Relaxed crystal structures

CsNbN2 (I-42d), relaxed in HSE06:
{"group": "I-42d", "cell": {"a": 6.188, "c": 8.805}, "sites": [["Nb", "4a", 0, 0, 0], ["Cs", "4b", 0, 0, 0.5], ["N", "8d", 0.0522, 0.25, 0.125]]}

Ba2NbN3 (C2/c), relaxed in HSE06:
{"group": "C2/c", "cell": {"a": 6.167, "b": 11.794, "c": 13.237, "beta": 91.36}, "sites": [["Ba", "8f", 0.2514, 0.698, 0.1423], ["Ba", "8f", 0.2582, 0.3865, 0.0765], ["Nb", "8f", 0.261, 1.0028, 0.166], ["N", "8f", 0.3145, 0.1563, 0.1284], ["N", "8f", 0.2226, 0.9106, 0.0504], ["N", "4e", 0, 0.9952, 0.25], ["N", "4e", 0, 0.436, 0.25]]}

NaNbN2 (P2/c), relaxed in HSE06:
{"group": "P2/c", "cell": {"a": 5.912, "b": 3.14, "c": 5.459, "beta": 107.55}, "sites": [["Na", "2e", 0, 0.2297, 0.25], ["Nb", "2f", 0.5, 0.6921, 0.25], ["N", "4g", 0.3068, 0.2711, 0.0165]]}

Cs3NbTe4 (Pnma), relaxed in HSE06:
{"group": "Pnma", "cell": {"a": 11.029, "b": 12.776, "c": 11.057}, "sites": [["Cs", "8d", 0.0491, 0.0436, 0.7949], ["Cs", "4c", 0.3623, 0.25, 0.0915], ["Nb", "4c", 0.7813, 0.25, 0.9814], ["Te", "4c", 0.9994, 0.25, 0.0739], ["Te", "4c", 0.7977, 0.25, 0.7469], ["Te", "8d", 0.6667, 0.0818, 0.048]]}

Cs3NbSe4 (Pnma), relaxed in HSE06:
{"group": "Pnma", "cell": {"a": 10.385, "b": 12.123, "c": 10.462}, "sites": [["Cs", "8d", 0.0505, 0.0427, 0.7919], ["Cs", "4c", 0.3581, 0.25, 0.0849], ["Nb", "4c", 0.7795, 0.25, 0.9835], ["Se", "4c", 0.9921, 0.25, 0.0738], ["Se", "4c", 0.7967, 0.25, 0.7552], ["Se", "8d", 0.6672, 0.087, 0.048]]}

Cs3NbS4 (Pnma), relaxed in HSE06:
{"group": "Pnma", "cell": {"a": 10.021, "b": 11.75, "c": 10.141}, "sites": [["Cs", "8d", 0.0505, 0.0416, 0.7896], ["Cs", "4c", 0.3547, 0.25, 0.0799], ["Nb", "4c", 0.7785, 0.25, 0.9849], ["S", "4c", 0.9871, 0.25, 0.0735], ["S", "4c", 0.7957, 0.25, 0.7613], ["S", "8d", 0.668, 0.0905, 0.0476]]}
